Relaxed structures: amorphous SiO2/HfO2 with an oxide layer of 75% Be and 25% Al

Each slab has the added oxide between SiO2 below and HfO2 above. Learned potentials melted, quenched and relaxed it. DFT then relaxed only its middle, for up to 12 steps.

A slab (Al2Be6Hf24O105Si24), relaxed in r2SCAN:
161
Lattice="10.5 0 0 0 10.5 0 0 0 28" pbc="T T F"
O 4.816 9.271 5.298
O 5.303 1.534 5.425
O 2.946 6.941 5.522
O 7.318 10.379 5.51
O 1.127 8.597 5.613
O 5.71 4.229 5.726
Si 5.718 0.02 5.872
O 1.994 0.681 5.942
O 5.503 6.865 6.006
Si 4.252 7.87 6.014
O 0.053 6.23 6.089
O 7.854 5.862 6.224
Si 1.434 7.113 6.207
O 9.991 10.393 6.216
Si 5.011 2.874 6.307
O 3.381 3.003 6.273
O 0.699 2.908 6.382
Si 1.025 9.971 6.441
Si 8.499 0.38 6.522
O 8.59 2.023 6.499
Si 6.28 5.552 6.513
Si 2.096 2.129 6.698
Si 9.253 5.872 7.057
Si 9.8 2.844 7.229
O 5.594 0.103 7.495
O 3.852 8.416 7.481
O 9.397 4.352 7.595
O 1.685 7.072 7.827
O 5.571 2.79 7.851
O 1.512 9.627 7.971
O 8.112 10.235 7.965
O 6.005 5.307 8.114
O 2.183 1.842 8.302
O 9.069 6.907 8.32
Si 2.499 8.381 8.363
O 10.091 1.973 8.566
Si 6.66 10.375 8.677
Si 5.738 3.947 8.99
Si 1.013 2.129 9.419
O 6.338 9.055 9.527
O 6.827 0.983 9.842
Si 8.612 6.505 9.833
O 7.005 3.57 9.864
O 1.158 3.71 9.907
O 2.843 8.576 9.945
O 4.468 3.971 9.982
O 7.029 6.705 10.14
O 9.073 5.073 10.395
O 3.723 6.32 10.517
O 1.115 1.152 10.651
O 9.382 7.659 10.659
Si 7.215 2.225 10.765
Si 6.511 8.104 10.792
O 1.067 6.268 10.925
O 8.765 2.498 11.226
Si 1.238 4.643 11.228
Si 4.093 4.931 11.224
Si 3.524 7.765 11.179
Si 0.198 7.517 11.524
O 5.06 8.162 11.568
Be 1.14 0.155 11.713
Si 9.032 4.05 11.68
O 0.692 9.088 11.681
O 2.707 4.436 11.931
O 6.255 2.303 12.055
O 7.388 8.242 12.143
O 0.056 4.186 12.263
O 5.309 5.166 12.278
O 2.808 7.894 12.633
O 7.902 4.481 12.745
Al 6.288 3.808 12.923
O 0.091 7.198 13.129
O 1.696 0.264 13.229
Hf 6.494 7.197 13.647
Hf 1.368 8.863 13.678
O 8.68 0.511 13.816
Be 8.487 9.51 14.05
O 5.489 3.612 14.441
O 6.963 9.038 14.44
Be 2.261 1.068 14.495
O 8.082 6.624 14.54
O 2.259 2.622 14.651
O 4.768 6.968 14.719
O 9.92 9.009 14.714
O 1.232 5.36 14.822
O 3.898 0.754 14.913
Si 8.41 1.328 15.144
Hf 9.963 6.628 15.07
O 8.983 2.838 15.2
Be 1.439 3.811 15.163
Hf 5.627 10.282 15.24
Hf 3.044 6.261 15.409
O 1.845 7.892 15.425
Hf 4.184 2.775 15.499
O 6.859 1.231 15.574
Be 10.377 10.152 15.723
O 1.36 0.141 15.917
O 3.235 4.433 16.23
O 9.222 0.485 16.388
O 0.633 3.535 16.542
Si 9.496 3.604 16.547
O 9.108 5.164 16.498
O 10.243 7.388 16.901
Be 1.243 7.759 16.95
O 5.353 9.419 16.869
O 5.216 2.389 17.198
O 2.331 6.417 17.452
O 8.918 2.817 17.835
Hf 2.05 0.276 17.861
O 2.571 2.303 17.898
Hf 2.001 4.353 18
O 1.764 8.755 18.061
O 7.561 7.732 18.168
Hf 8.956 0.978 18.412
Hf 8.902 6.277 18.36
Hf 5.964 8.731 18.581
O 0.301 0.331 18.812
O 3.874 0.288 18.888
Hf 4.429 2.372 18.875
O 0.385 5.195 18.906
Al 2.634 7.484 18.903
O 4.262 7.852 18.901
O 7.315 10.469 18.911
O 3.786 4.351 18.971
O 7.564 5.112 18.984
O 2.152 1.355 20.531
O 5.648 1.351 20.532
O 9.153 1.35 20.537
O 2.155 6.605 20.538
O 5.65 6.601 20.541
O 9.15 6.601 20.541
O 2.147 4.078 20.733
O 5.649 4.077 20.732
O 9.153 4.074 20.732
O 2.148 9.329 20.736
O 5.651 9.324 20.731
O 9.15 9.325 20.728
Hf 0.4 5.189 21.025
Hf 3.899 5.191 21.026
Hf 7.402 5.191 21.023
Hf 0.399 10.441 21.017
Hf 3.901 10.439 21.019
Hf 7.399 10.44 21.018
Hf 2.149 2.602 22.118
Hf 5.648 2.604 22.116
Hf 9.15 2.604 22.119
Hf 2.149 7.855 22.122
Hf 5.651 7.853 22.123
Hf 9.15 7.857 22.12
O 0.407 1.309 22.491
O 3.901 1.309 22.49
O 7.393 1.312 22.488
O 3.896 3.749 22.546
O 7.402 3.751 22.543
O 0.406 6.561 22.495
O 3.9 6.558 22.5
O 7.402 6.561 22.496
O 0.396 9.002 22.545
O 3.901 8.999 22.544
O 7.401 9.002 22.544
O 0.398 3.749 22.551

A slab (Al2Be6Hf24O105Si24), relaxed in r2SCAN:
161
Lattice="10.5 0 0 0 10.5 0 0 0 28" pbc="T T F"
O 3.835 1.949 5.428
O 5.42 7.312 5.427
O 4.566 9.791 5.511
O 7.179 9.641 5.589
O 4.214 4.76 5.675
O 2.009 0.063 5.862
O 0.617 8.298 5.919
O 9.753 10.49 5.92
O 2.869 7.014 5.966
Si 5.799 8.831 5.993
Si 3.579 0.453 6.071
O 0.619 5.64 6.054
Si 4.319 6.324 6.171
O 7.817 1.751 6.278
Si 3.627 3.347 6.274
Si 8.202 0.136 6.401
Si 0.658 9.84 6.416
O 2.006 3.444 6.452
Si 1.352 7.005 6.515
O 9.778 3.491 6.562
Si 0.667 4.243 6.885
Si 8.435 2.931 7.262
O 3.978 0.544 7.65
O 5.976 8.555 7.586
O 4.425 3.103 7.67
O 7.401 4.099 7.785
O 4.625 6.351 7.773
O 0.725 9.852 8.025
O 8.092 10.269 7.995
O 1.272 7.04 8.148
Si 4.677 1.736 8.508
O 0.771 4.534 8.483
O 8.822 2.155 8.629
Si 5.634 7.336 8.599
O 6.238 1.427 8.832
Si 7.788 0.97 9.044
O 6.863 6.361 9.049
Si 6.874 4.748 9.211
Si 1.305 5.86 9.289
Si 1.025 9.6 9.582
O 5.393 4.319 9.718
O 2.797 6.054 9.902
O 4.787 7.87 9.872
O 4.085 2.048 9.989
O 1.422 0.578 10.132
O 2.232 8.63 10.054
O 10.11 9.103 10.27
O 7.852 4.363 10.443
O 8.174 0.484 10.514
Si 3.33 7.495 10.473
O 0.381 6.026 10.629
Si 4.743 3.297 10.835
Si 9.127 9.928 11.267
O 0.404 2.667 11.468
Si 1.178 1.252 11.556
O 6.068 2.835 11.695
O 3.67 3.949 11.791
Si 7.283 3.895 11.916
O 10.302 0.285 12.128
O 3.468 7.424 12.081
Si 0.128 6.052 12.207
O 8.159 9.132 12.253
O 8.536 3.132 12.593
O 9.208 6.571 12.615
O 2.272 1.208 12.675
Si 10.116 3.118 12.828
O 6.806 5.124 12.835
O 0.274 4.616 13.062
O 1.199 6.824 13.235
Be 3.582 4.122 13.267
Si 2.864 6.955 13.504
Al 7.898 6.152 13.704
Si 7.602 9.23 13.822
Al 10.367 0.438 13.915
Be 3.254 1.455 13.871
O 3.298 5.476 13.999
O 10.389 2.153 14.082
O 6.257 10.031 14.053
O 3.622 2.967 14.345
O 7.438 7.702 14.393
O 0.98 9.745 14.46
O 8.924 10.044 14.466
O 3.659 0.191 14.644
O 3.076 8.068 14.654
O 8.749 5.011 14.877
Be 4.998 9.922 14.914
Be 2.469 9.681 14.977
Hf 0.215 5.762 15.114
Be 10.249 9.088 15.255
O 9.837 7.602 15.428
O 1.299 4.27 15.803
Hf 3.209 3.965 16.067
O 4.998 9.019 16.254
O 1.548 6.717 16.433
O 7.192 2.302 16.6
O 10.161 9.966 16.569
Hf 8.223 4.115 16.7
O 4.103 5.861 16.662
O 7.042 5.916 16.667
Hf 3.377 7.77 16.793
O 2.409 9.689 16.755
O 2.552 2.154 16.875
O 7.624 9.413 16.876
Hf 8.423 7.522 16.957
O 9.699 2.701 17.081
Hf 8.684 0.757 17.192
O 9.677 5.524 17.168
Be 3.117 0.681 17.418
O 4.71 3.803 17.707
O 4.695 0.67 17.895
Hf 5.926 9.358 18.039
Hf 0.937 2.396 18.126
Hf 5.646 5.822 18.097
Hf 5.88 2.295 18.186
Hf 0.78 6.165 18.211
Hf 0.794 9.522 18.163
O 9.988 7.833 18.255
O 4.721 7.678 18.363
O 10.057 0.728 18.621
O 7.206 4.151 18.573
O 1.661 4.259 18.602
O 7.192 7.593 18.636
O 2.067 7.761 18.646
O 2.073 0.671 18.703
O 7.238 0.671 18.666
O 0.8 2.434 20.298
O 6.046 2.45 20.297
O 0.804 5.937 20.299
O 6.049 5.94 20.297
O 0.797 9.443 20.292
O 6.048 9.437 20.289
O 3.325 2.444 20.496
O 8.574 2.443 20.491
O 3.328 5.941 20.492
O 8.579 5.938 20.486
O 3.325 9.442 20.485
O 8.571 9.439 20.496
Hf 2.209 0.691 20.778
Hf 7.462 0.692 20.778
Hf 2.212 4.192 20.784
Hf 7.458 4.192 20.781
Hf 2.212 7.692 20.776
Hf 7.461 7.687 20.778
Hf 4.795 2.443 21.882
Hf 10.046 2.439 21.88
Hf 4.797 5.942 21.882
Hf 10.045 5.938 21.879
Hf 4.795 9.441 21.873
Hf 10.048 9.438 21.877
O 6.088 0.693 22.245
O 0.839 7.694 22.246
O 6.089 7.692 22.249
O 0.839 0.687 22.252
O 3.648 0.69 22.304
O 8.899 0.692 22.305
O 0.838 4.187 22.254
O 3.648 4.195 22.313
O 6.089 4.194 22.256
O 8.898 4.192 22.308
O 3.648 7.695 22.303
O 8.899 7.684 22.305

A slab (Al2Be6Hf24O105Si24), relaxed in r2SCAN:
161
Lattice="10.5 0 0 0 10.5 0 0 0 28" pbc="T T F"
O 3.696 0.195 5.45
O 1.957 2.213 5.487
O 0.95 10.071 5.536
O 6.264 9.827 5.65
O 7.103 7.134 5.823
O 8.821 9.131 5.833
Si 2.177 0.62 5.91
O 6.562 4.452 5.918
O 9.173 5.46 5.913
O 1.336 4.87 6.004
O 0.394 7.495 6.165
Si 5.102 0.3 6.306
O 3.919 3.954 6.262
Si 7.304 8.705 6.278
Si 10.387 9.056 6.321
O 5.554 1.892 6.426
Si 2.313 3.588 6.354
Si 7.601 5.665 6.36
Si 0.138 5.901 6.514
Si 5.445 3.518 6.72
O 2.238 0.575 7.518
O 4.855 10.169 7.79
O 2.057 3.175 7.901
O 6.982 8.707 7.891
O 10.259 9.547 7.863
O 7.612 5.646 7.982
O 0.058 5.784 8.129
O 5.776 3.847 8.31
Si 1.889 1.726 8.586
O 4.657 7.613 8.695
Si 5.565 8.991 8.656
O 0.335 1.472 8.982
O 2.118 7.033 8.994
Si 6.919 4.729 9.114
Si 10.296 10.442 9.192
Si 0.974 5.955 9.435
O 8.769 0.584 9.495
O 8.083 3.555 9.493
Si 3.481 7.362 9.791
O 2.672 1.541 9.945
O 6.582 1.623 10.064
Si 8.172 2.029 10.139
O 1.714 4.677 10.143
O 5.876 9.534 10.146
O 6.389 5.488 10.399
O 0.244 9.603 10.497
O 0.089 6.531 10.622
O 3.283 8.735 10.669
O 3.738 6.135 10.811
Si 5.98 0.443 10.922
O 3.926 3.535 11.083
Si 2.933 4.803 11.229
Si 3.401 2.033 11.274
O 4.538 0.947 11.425
O 8.701 2.103 11.647
O 8.316 6.653 11.697
Si 6.819 6.023 11.874
Si 9.857 6.583 12.045
Si 0.186 9.467 12.105
Si 3.186 8.988 12.25
O 5.883 7.251 12.331
O 6.752 0.259 12.376
O 1.786 9.918 12.523
O 2.432 1.999 12.61
O 10.429 7.987 12.654
Be 8.49 1.114 12.786
O 2.417 4.689 12.776
O 2.859 7.582 12.931
O 9.735 10.445 12.943
O 6.874 4.917 13.032
O 10.25 5.403 13.105
O 4.352 9.653 13.098
Be 1.807 0.801 13.364
Be 2.35 3.284 13.681
Si 5.721 10.41 13.664
Be 1.246 5.187 13.769
Al 6.137 7.585 13.998
Be 9.887 4.183 14.108
Be 7.656 5.272 14.289
O 5.245 1.234 14.399
O 8.456 1.411 14.366
O 0.828 3.654 14.446
O 6.471 9.238 14.441
Si 2.962 7.296 14.51
O 1.032 0.91 14.644
O 7.63 6.842 14.648
Al 9.831 0.345 14.844
O 1.726 6.264 14.773
O 8.583 4.144 14.923
O 4.589 7.064 14.877
O 3.15 2.918 15.003
O 2.502 8.46 15.526
O 9.471 9.375 15.835
Hf 8.035 2.456 16.091
Hf 4.722 1.978 16.202
Hf 1.604 2.31 16.164
Hf 8.222 7.842 16.435
O 3.025 0.774 16.495
O 9.909 1.404 16.504
O 6.641 0.994 16.593
O 6.169 3.45 16.599
O 9.921 6.583 16.712
O 3.039 6.112 16.823
O 6.642 6.185 16.811
Hf 1.345 7.324 16.782
Hf 4.838 7.164 17.017
O 6.279 8.639 16.972
O 1.009 3.879 17.424
O 3.523 3.076 17.525
O 8.515 3.686 17.717
O 1.064 9.017 17.808
O 3.801 8.45 18.049
Hf 9.947 10.359 18.001
Hf 6.715 4.765 18.107
Hf 9.943 5.051 18.142
Hf 6.656 10.24 18.147
Hf 2.84 4.726 18.203
O 8.447 8.95 18.163
Hf 2.878 10.181 18.161
O 4.781 0.645 18.562
O 1.208 0.928 18.621
O 4.8 5.714 18.585
O 1.219 6.16 18.634
O 8.271 0.925 18.678
O 8.249 6.042 18.716
O 2.998 4.897 20.282
O 6.5 4.897 20.278
O 9.996 4.896 20.281
O 2.991 10.147 20.282
O 6.496 10.147 20.282
O 9.994 10.146 20.283
O 2.999 2.174 20.482
O 6.501 2.175 20.479
O 9.999 2.174 20.48
O 2.998 7.426 20.476
O 6.497 7.425 20.473
O 9.999 7.424 20.476
Hf 1.248 1.062 20.767
Hf 4.751 1.064 20.766
Hf 8.249 1.062 20.768
Hf 1.248 6.313 20.763
Hf 4.747 6.313 20.762
Hf 8.248 6.312 20.761
Hf 3 3.648 21.868
Hf 9.999 3.648 21.868
Hf 6.501 3.652 21.866
Hf 2.997 8.9 21.866
Hf 6.497 8.897 21.865
Hf 9.996 8.899 21.866
O 1.249 4.944 22.236
O 4.751 4.945 22.235
O 8.248 4.948 22.239
O 1.245 10.194 22.24
O 4.745 10.195 22.238
O 8.246 10.195 22.243
O 1.248 2.502 22.296
O 4.752 2.505 22.293
O 8.249 2.505 22.293
O 1.247 7.753 22.288
O 4.748 7.753 22.289
O 8.245 7.754 22.285

A slab (Al2Be6Hf24O105Si24), relaxed in r2SCAN:
161
Lattice="10.5 0 0 0 10.5 0 0 0 28" pbc="T T F"
O 8.274 3.358 5.305
O 6.327 1.685 5.386
O 5.627 4.313 5.62
O 10.084 5.055 5.714
O 4.597 10.316 5.746
O 1.891 0.118 5.845
Si 6.782 3.162 5.877
O 0.167 2.249 6.019
O 9.786 10.264 6.146
Si 9.652 3.538 6.161
O 1.067 7.062 6.167
O 9.02 7.674 6.186
O 7.184 9.766 6.248
Si 5.993 0.391 6.314
O 3.271 8.268 6.386
Si 0.534 0.724 6.549
O 3.303 5.57 6.462
Si 10.114 6.482 6.524
Si 3.222 9.884 6.466
Si 8.67 9.215 6.677
Si 4.653 4.762 6.886
Si 2.508 6.942 6.878
O 6.888 3.154 7.505
O 4.352 3.371 7.723
O 9.363 3.619 7.744
O 5.704 0.952 7.838
O 5.41 5.811 7.852
O 3.261 10.345 8.018
O 9.987 6.098 8.116
O 0.81 0.624 8.178
Si 5.638 2.513 8.311
O 8.748 9.251 8.298
O 2.224 7.022 8.471
Si 9.175 4.836 8.783
O 6.569 7.898 8.796
O 7.698 5.417 9.047
Si 2.168 0.381 9.068
Si 6.348 6.304 9.052
Si 7.814 8.75 9.488
O 2.675 1.767 9.688
O 5.728 2.509 9.895
Si 2.242 7.822 9.896
O 1.787 9.435 9.883
O 9.796 4.675 10.294
O 5.556 6.09 10.47
O 3.739 7.923 10.507
O 8.825 8.008 10.583
O 7.517 9.965 10.571
O 1.328 6.681 10.73
O 1.556 3.855 11.045
Si 2.454 2.498 11.132
Si 0.649 5.214 11.118
Si 5.463 2.63 11.492
Si 4.646 7.003 11.502
O 3.878 3.081 11.643
Si 8.633 9.307 11.623
O 1.778 1.176 11.872
O 9.922 10.284 11.883
O 6.693 3.573 11.983
O 5.456 1.28 12.363
O 3.484 6.333 12.442
O 5.704 7.765 12.475
Si 0.943 10.375 12.507
O 0.087 5.566 12.594
Hf 8.362 4.324 12.683
O 1.488 8.867 12.687
O 7.815 6.182 12.835
O 8.084 8.79 13.031
O 9.548 2.724 13.239
Si 7.076 7.517 13.357
Hf 1.397 7.027 13.532
O 0.813 0.557 14.012
Si 5.189 1.011 13.97
Be 9.983 1.431 13.996
O 5.322 5.167 14.117
Al 3.777 5.764 14.09
O 3.718 0.364 14.205
O 2.142 4.926 14.202
Be 2.359 1.012 14.418
O 6.519 0.306 14.455
O 7.814 3.953 14.619
O 5.122 2.455 14.836
Be 9.109 3.067 14.839
Al 6.09 3.955 14.997
O 3.148 7.2 14.954
O 0.319 7.322 15.048
O 6.874 7.515 14.954
O 2.407 2.402 15.058
Si 1.56 3.791 15.234
O 9.019 1.385 15.255
Be 7.66 0.413 15.4
O 0 3.565 15.495
O 2.332 4.184 16.635
O 5.426 4.189 16.631
Be 9.558 1.787 16.741
Hf 3.938 2.682 16.732
O 1.827 9.195 16.712
O 5.235 9.222 16.722
O 7.571 10.146 16.718
Hf 3.583 8.064 16.814
Hf 6.948 7.899 16.874
Hf 0.348 7.658 17.013
O 8.975 8.221 17.157
O 8.519 2.83 17.266
O 5.586 1.767 17.526
O 5.071 6.85 17.52
O 10.331 0.778 17.652
O 2.901 1.353 17.743
O 10.407 5.805 17.666
O 7.464 5.97 17.791
O 2.223 6.827 17.821
Be 7.134 2.259 18.073
Hf 8.908 4.542 18.288
Hf 8.84 10.022 18.342
Hf 1.777 10.378 18.334
Hf 5.652 10.417 18.328
Hf 1.76 4.965 18.391
Hf 5.599 5.131 18.352
O 3.721 4.022 18.716
O 3.601 9.28 18.746
O 7.41 0.944 18.879
O 0.214 3.696 18.909
O 7.026 3.678 18.924
O 7.017 8.858 18.854
O 0.204 8.963 18.854
O 1.901 4.932 20.494
O 5.402 4.936 20.495
O 8.893 4.937 20.496
O 1.9 10.181 20.489
O 5.402 10.185 20.49
O 8.892 10.185 20.49
O 1.904 2.406 20.684
O 5.405 2.408 20.69
O 8.903 2.409 20.688
O 1.903 7.655 20.686
O 5.403 7.657 20.691
O 8.902 7.658 20.688
Hf 0.154 3.521 20.976
Hf 3.654 3.521 20.976
Hf 7.153 3.526 20.979
Hf 0.154 8.77 20.972
Hf 3.655 8.77 20.973
Hf 7.153 8.775 20.976
Hf 1.904 0.934 22.072
Hf 5.404 0.935 22.076
Hf 8.902 0.936 22.074
Hf 1.903 6.184 22.076
Hf 5.404 6.186 22.08
Hf 8.902 6.187 22.079
O 0.152 4.891 22.447
O 3.653 4.89 22.449
O 0.151 10.14 22.442
O 3.652 10.14 22.444
O 0.155 2.081 22.501
O 3.653 2.081 22.502
O 7.154 2.083 22.502
O 7.151 4.892 22.457
O 0.154 7.333 22.502
O 3.653 7.333 22.503
O 7.154 7.334 22.504
O 7.151 10.142 22.452

A slab (Al2Be6Hf24O105Si24), relaxed in r2SCAN:
161
Lattice="10.5 0 0 0 10.5 0 0 0 28" pbc="T T F"
O 10.432 10.447 5.13
O 2.629 0.649 5.231
O 0.204 5.222 5.228
O 2.8 4.302 5.347
O 7.85 9.579 5.253
O 0.784 2.546 5.408
O 8.093 5.905 5.419
O 5.471 4.987 5.459
O 6.049 7.687 5.612
O 9.876 7.841 5.581
O 5.212 10.276 5.627
Si 1.084 0.961 5.711
Si 1.238 4.073 5.809
Si 9.383 9.387 5.823
O 4.524 2.376 5.943
Si 6.55 6.152 5.926
Si 9.622 6.257 5.928
Si 4.257 4.004 6.043
Si 6.425 9.243 6.011
Si 4.026 0.804 6.099
O 1.032 0.646 7.299
O 1.184 4.244 7.421
O 9.28 9.691 7.428
O 6.723 6.075 7.52
O 9.85 6.064 7.547
O 3.598 0.367 7.633
O 4.113 4.438 7.6
O 6.734 9.429 7.613
Si 2.177 0.593 8.421
Si 0.467 5.274 8.441
Si 8.024 10.09 8.377
O 7.815 1.216 8.467
O 5.628 2.714 8.746
O 1.82 6.018 8.932
Si 4.741 4.051 9.014
Si 6.642 6.301 9.097
O 2.056 2.032 9.157
O 6.052 7.743 9.449
Si 7.006 2.189 9.489
O 1.745 10.043 9.583
O 10.239 4.627 9.736
O 5.616 5.208 9.685
O 8.157 9.494 9.825
O 8.041 6.039 9.862
O 3.498 7.85 9.884
O 7.952 3.392 10.037
O 3.608 3.84 10.124
Si 2.257 6.84 10.237
O 0.91 7.727 10.445
Si 2.794 2.518 10.485
Si 8.788 4.719 10.456
Si 4.937 8.172 10.515
Si 1.11 9.261 10.849
O 3.821 1.352 10.878
O 6.496 1.446 10.854
O 5.15 9.706 10.979
Be 8.728 9.057 11.102
Si 5.175 0.734 11.43
O 10.136 9.633 11.48
O 2.631 6.105 11.578
O 1.856 2.819 11.761
O 5.258 7.375 11.89
O 8.935 5.027 12.073
O 7.963 8.017 12.092
O 1.937 9.418 12.247
Be 8.511 6.521 12.632
Si 6.487 7.813 12.846
Be 0.388 10.006 12.876
Be 2.249 6.173 13.005
O 5.158 1.02 13.078
O 0.124 0.923 13.245
Si 2.4 3.429 13.154
O 3.98 3.461 13.3
O 1.526 4.808 13.399
O 6.963 6.354 13.468
Be 5.213 2.604 13.553
O 9.773 6.727 13.641
Be 2.213 8.73 13.746
O 6.018 8.999 13.804
O 6.473 3.247 14.199
Hf 10.098 4.75 14.223
O 2.357 7.136 14.179
O 0.442 9.093 14.171
Al 4.852 10.215 14.343
O 1.765 2.6 14.428
Al 6.65 4.961 14.471
Si 0.343 1.68 14.578
O 9.647 2.833 14.608
O 3.154 9.77 14.565
Si 9.93 7.976 14.696
O 8.416 8.295 15.169
O 8.302 4.987 15.251
O 5.619 0.325 15.813
O 8.345 0.837 15.833
Hf 7.786 2.674 15.91
O 0.79 1.076 16.011
O 0.643 4.722 15.982
O 5.935 5.417 15.99
O 0.256 7.409 15.985
O 3.312 4.565 16.092
Hf 2.231 6.33 16.237
O 3.383 1.322 16.321
Hf 7.319 9.77 16.377
O 5.993 8.118 16.468
Hf 2.273 10.121 16.51
Hf 2.304 2.938 16.606
O 2.856 8.179 16.57
Hf 7.463 6.663 16.718
O 6.143 2.826 17.13
O 8.822 3.261 17.427
O 8.408 8.584 17.649
Hf 4.942 1.231 17.737
Hf 4.95 4.624 17.712
O 9.05 6.173 17.83
O 3.759 6.273 17.781
Hf 4.526 8.113 17.791
Hf 10.188 4.518 17.866
Hf 10.254 7.978 17.892
O 3.761 10.013 17.962
O 3.79 2.964 18.138
O 1.126 6.325 18.115
O 0.98 9.579 18.077
O 1.137 3.066 18.193
O 6.483 10.31 18.217
O 6.432 6.238 18.351
O 5.145 8.179 19.716
O 5.152 4.728 19.828
O 10.463 4.661 19.878
O 10.439 8 19.929
O 0.022 1.003 20.01
O 5.261 1.152 20.021
O 2.526 4.656 20.023
O 2.449 8.117 19.964
O 2.466 0.999 20.109
Hf 1.626 2.863 20.251
O 7.721 4.356 20.313
Hf 1.419 6.318 20.27
Hf 1.337 9.814 20.334
Hf 6.453 9.812 20.257
Hf 6.662 6.183 20.44
O 7.697 8.208 20.484
O 7.772 0.724 20.909
Hf 6.573 2.661 21.399
Hf 3.936 8.091 21.378
Hf 9.3 4.542 21.497
Hf 4.056 4.791 21.532
Hf 9.358 7.883 21.535
Hf 3.988 0.904 21.631
Hf 9.533 1.204 21.63
O 3.212 2.868 21.701
O 0.296 2.867 21.776
O 0.106 6.294 21.839
O 5.285 6.62 21.814
O 5.231 9.627 21.827
O 2.793 6.408 21.868
O 2.681 9.751 21.94
O 8.166 6.234 21.958
O 10.204 9.779 21.983
O 8.383 2.814 22.339
O 5.744 4.147 22.319
O 5.514 1.595 22.639

A slab (Al2Be6Hf24O105Si24), relaxed in r2SCAN:
161
Lattice="10.5 0 0 0 10.5 0 0 0 28" pbc="T T F"
O 8.019 7.15 5.309
O 6.321 9.27 5.415
O 5.318 6.712 5.561
O 4.869 4.063 5.702
O 8.17 0.663 5.765
O 5.598 1.404 5.937
Si 6.573 7.713 5.888
O 0.346 6.641 5.957
O 3.066 2.214 6.115
Si 6.651 0.181 6.202
O 2.818 5.676 6.208
Si 4.449 5.534 6.302
Si 9.285 6.987 6.348
O 0.367 1.914 6.353
Si 4.62 2.615 6.434
O 8.524 3.012 6.534
Si 9.27 1.555 6.63
O 1.88 10.378 6.68
Si 1.857 1.486 6.912
Si 1.638 6.504 6.958
O 9.398 8.479 7
O 8.886 5.684 7.23
O 2.342 7.92 7.278
O 6.735 7.722 7.507
Si 8.494 4.187 7.647
O 6.513 10.289 7.8
O 4.791 5.529 7.897
Si 1.972 9.331 7.913
O 9.37 0.597 7.953
O 4.869 2.918 8.036
O 7.057 4.287 8.347
Si 9.541 9.507 8.256
O 1.124 5.967 8.425
O 2.27 1.735 8.5
Si 6.81 8.898 8.617
O 9.59 3.572 8.675
Si 5.484 4.293 8.692
O 0.569 9.319 8.75
O 3.149 9.835 8.905
O 8.323 9.067 9.246
Si 2.901 0.779 9.637
O 5.825 8.369 9.778
Si 1.405 5.525 9.955
O 2.098 4.103 10.209
O 4.232 1.357 10.308
Si 9.521 4.03 10.29
O 5.42 4.469 10.278
O 10.367 5.399 10.53
O 2.293 6.626 10.728
O 1.79 0.677 10.817
O 8.075 4.311 10.954
O 10.34 2.876 11.123
O 6.55 2.313 11.181
Be 1.459 3.193 11.172
Si 5.496 8.734 11.313
Si 5.378 1.247 11.441
Si 6.534 3.936 11.36
O 5.977 10.262 11.426
O 3.952 8.431 11.675
O 1.26 8.738 11.668
Si 2.499 7.691 11.915
Si 1.318 10.284 12.097
Be 0.176 2.018 12.347
O 6.473 7.994 12.384
O 10.359 0.491 12.493
O 1.666 2.649 12.637
O 6.057 4.499 12.768
O 4.838 1.47 12.924
O 2.41 7.106 13.405
O 2.196 10.433 13.38
Be 4.863 5.09 13.515
Be 9.463 10.433 13.693
O 3.446 4.5 13.79
Si 6.559 7.384 13.865
Be 9.484 7.492 13.904
Si 2.384 3.273 14.004
O 8.016 6.68 13.978
O 10.275 6.181 14.114
O 8.581 1.039 14.241
O 5.215 6.525 14.168
O 9.76 8.981 14.273
O 1.16 3.995 14.729
Hf 4.734 1.161 14.825
Be 2.355 10.28 14.844
O 3.081 2.121 14.925
O 8.683 3.675 14.95
Al 8.918 5.372 14.91
Hf 1.668 5.928 14.896
O 3.895 9.822 15.04
Si 8.1 2.198 15.207
O 6.556 8.423 15.172
O 6.432 2.428 15.278
Hf 4.454 7.982 15.774
Al 0.081 9.035 15.968
O 1.302 10.332 15.983
O 0.773 7.458 16.056
O 3.103 6.701 16.15
O 8.661 6.062 16.561
O 5.212 0.845 16.84
O 8.266 1.693 16.792
O 5.718 6.735 16.876
O 9.09 9.215 16.944
O 1.4 5.168 17.064
Hf 7.489 7.721 17.095
Hf 6.236 2.56 17.398
O 1.816 2.259 17.523
O 4.071 8.8 17.581
O 4.642 3.747 17.661
Hf 1.739 7.102 17.869
Hf 1.689 0.342 18.098
O 1.132 8.931 18.134
Hf 8.578 0.216 18.236
O 7.136 4.157 18.168
O 6.965 9.269 18.259
Hf 8.942 5.126 18.433
Hf 5.304 5.446 18.37
Hf 5.111 10.181 18.448
Hf 1.546 3.86 18.459
O 10.149 3.636 18.685
O 10.366 0.858 18.827
O 3.493 0.811 18.942
O 6.834 1.256 18.883
O 3.475 6.287 18.874
O 10.471 6.468 18.889
O 7.215 6.574 18.856
O 1.725 5.151 20.517
O 5.22 5.152 20.519
O 8.73 5.155 20.519
O 1.72 10.402 20.512
O 5.23 10.403 20.513
O 8.725 10.404 20.512
O 1.729 2.43 20.7
O 5.223 2.431 20.705
O 8.726 2.43 20.705
O 1.726 7.676 20.71
O 5.225 7.678 20.707
O 8.723 7.679 20.708
Hf 3.475 1.313 20.991
Hf 6.975 1.313 20.993
Hf 10.477 1.311 20.992
Hf 3.475 6.559 21.002
Hf 6.974 6.563 20.999
Hf 10.474 6.56 21.002
Hf 1.727 3.895 22.098
Hf 5.224 3.896 22.1
Hf 8.728 3.896 22.098
Hf 1.725 9.146 22.096
Hf 5.226 9.147 22.096
Hf 8.725 9.15 22.097
O 3.475 2.743 22.525
O 6.975 2.749 22.521
O 10.479 2.746 22.518
O 3.471 5.186 22.476
O 6.975 5.189 22.47
O 10.479 5.188 22.476
O 3.477 7.996 22.528
O 6.973 7.999 22.525
O 10.473 7.998 22.525
O 3.472 10.437 22.459
O 6.977 10.442 22.468
O 10.474 10.44 22.467
